Relaxed structures from a DFT study of a proton bound to O at the 180° domain wall on (010) in polar orthorhombic (Pca21) HfO2

They can include metastable forms and reference structures, such as a clean host or a free molecule. Learned potentials proposed many of the starting structures, and made any amorphous part.

The defect with the wall at one place (HHf56O112, charge +1), relaxed in r2SCAN+rVV10:
169
Lattice="5.0433 5.2312 0 -5.0433 5.2312 0 -0.0003 0.0004 35.0607" pbc="T T T"
O 1.18 1.251 0.225
O 1.181 6.483 0.225
O -1.342 6.601 0.227
O 3.701 6.601 0.227
Hf -2.564 5.051 1.149
Hf 2.479 5.052 1.149
Hf -0.043 2.798 1.15
Hf -0.043 8.029 1.15
O 1.832 3.281 2.106
O -0.691 4.565 2.107
O 4.352 4.565 2.107
O 1.832 8.512 2.106
O -0.677 1.947 2.882
O -3.2 5.896 2.882
O 1.843 5.896 2.882
O -0.677 7.179 2.882
Hf -0.018 0.173 3.831
Hf -0.018 5.404 3.831
Hf -2.54 7.668 3.83
Hf 2.503 7.668 3.829
O -1.284 3.849 4.789
O -3.806 3.989 4.79
O 1.237 3.99 4.79
O -1.284 9.08 4.79
O 1.243 1.377 5.212
O -1.279 6.46 5.212
O 3.764 6.461 5.212
O 1.243 6.608 5.212
Hf -2.542 5.052 6.148
Hf 2.501 5.053 6.15
Hf -0.02 2.782 6.15
Hf -0.021 8.013 6.15
O 1.82 3.294 7.14
O -0.703 4.537 7.14
O 4.341 4.537 7.141
O 1.82 8.526 7.141
O -0.688 1.927 7.877
O -3.211 5.903 7.875
O 1.833 5.902 7.877
O -0.688 7.157 7.876
Hf -0.006 0.163 8.83
Hf -0.008 5.393 8.83
Hf -2.53 7.661 8.828
Hf 2.514 7.665 8.83
O -1.275 3.836 9.81
O -3.796 3.991 9.809
O 1.246 3.984 9.808
O -1.274 9.066 9.809
O 1.263 1.374 10.227
O -1.261 6.447 10.221
O 3.784 6.447 10.223
O 1.262 6.603 10.223
Hf 2.518 5.041 11.144
Hf -0.008 2.773 11.156
Hf -2.527 5.048 11.161
Hf -0.005 8.003 11.152
O 1.84 8.515 12.148
O 1.83 3.291 12.164
O -0.686 4.53 12.155
O 4.348 4.524 12.163
O -0.671 1.916 12.891
O -3.195 5.894 12.908
O 1.853 5.89 12.887
O -0.672 7.154 12.885
Hf -0.005 0.155 13.839
Hf 0.029 5.391 13.826
Hf 2.523 7.64 13.826
Hf -2.512 7.663 13.843
O -1.258 3.825 14.803
O -3.787 3.961 14.79
O 1.259 3.975 14.841
O -1.26 9.056 14.849
O -1.232 6.44 15.217
O 3.794 6.439 15.24
O 1.279 6.602 15.244
O 1.281 1.349 15.275
Hf -2.486 5.008 16.041
Hf -0.002 2.769 16.192
Hf 2.526 5.042 16.184
Hf 0.009 8.002 16.197
O 1.826 3.248 17.198
O -3.184 3.321 17.167
O -0.691 4.537 17.168
O 4.35 4.531 17.205
O -0.672 1.911 17.914
O -3.134 5.837 17.927
O 1.852 5.902 17.91
O -0.686 7.17 17.913
H -2.822 5.101 18.483
Hf -0.124 0.174 18.94
Hf -0.002 5.412 18.877
Hf 2.501 7.665 18.885
Hf -2.515 7.751 18.934
O -1.282 3.86 19.817
O -3.787 4.053 19.8
O 1.252 4.034 19.859
O -1.28 9.097 19.87
O 1.22 1.408 20.206
O -1.297 6.472 20.243
O 1.226 6.643 20.25
O 3.728 6.482 20.279
Hf -0.026 2.808 21.23
Hf -2.538 5.081 21.256
Hf 2.478 5.081 21.274
Hf -0.011 8.028 21.256
O 1.827 3.295 22.175
O -0.691 4.581 22.169
O 4.353 4.581 22.174
O 1.833 8.532 22.163
O -0.722 1.962 22.933
O -3.244 5.926 22.936
O -0.723 7.188 22.934
O 1.79 5.928 22.951
Hf -0.068 0.2 23.927
Hf -0.07 5.426 23.936
Hf -2.59 7.689 23.934
Hf 2.459 7.691 23.933
O 1.15 3.879 24.827
O -1.371 4.004 24.828
O 3.673 4.005 24.826
O 1.152 9.11 24.822
O 1.181 1.381 25.282
O -1.342 6.501 25.28
O 3.7 6.503 25.279
O 1.18 6.613 25.284
Hf -0.114 2.812 26.235
Hf -2.637 5.067 26.233
Hf 2.408 5.067 26.232
Hf -0.113 8.045 26.233
O -1.99 3.292 27.161
O 3.053 3.292 27.161
O 0.533 4.585 27.162
O 0.533 9.816 27.161
O 0.538 1.959 27.941
O -1.984 5.915 27.94
O 3.061 5.915 27.939
O 0.536 7.191 27.941
Hf -0.118 0.188 28.916
Hf -0.118 5.419 28.915
Hf -2.639 7.684 28.914
Hf 2.403 7.684 28.914
O 1.142 3.867 29.84
O -1.38 4.002 29.84
O 3.664 4.002 29.84
O 1.141 9.098 29.84
O 1.151 1.252 30.273
O 1.151 6.484 30.273
O -1.371 6.615 30.273
O 3.672 6.615 30.272
Hf -0.117 2.802 31.231
Hf -2.638 5.063 31.23
Hf 2.405 5.063 31.23
Hf -0.117 8.033 31.231
O -1.982 3.288 32.172
O 3.061 3.288 32.172
O 0.54 4.574 32.173
O 0.54 9.805 32.172
O 0.553 1.957 32.951
O -1.967 5.903 32.951
O 3.076 5.903 32.951
O 0.553 7.188 32.951
Hf -0.093 0.186 33.913
Hf -0.093 5.417 33.913
Hf -2.614 7.671 33.911
Hf 2.429 7.671 33.911
O -1.314 3.867 34.829
O -3.836 3.987 34.83
O 1.207 3.987 34.83
O -1.314 9.098 34.829
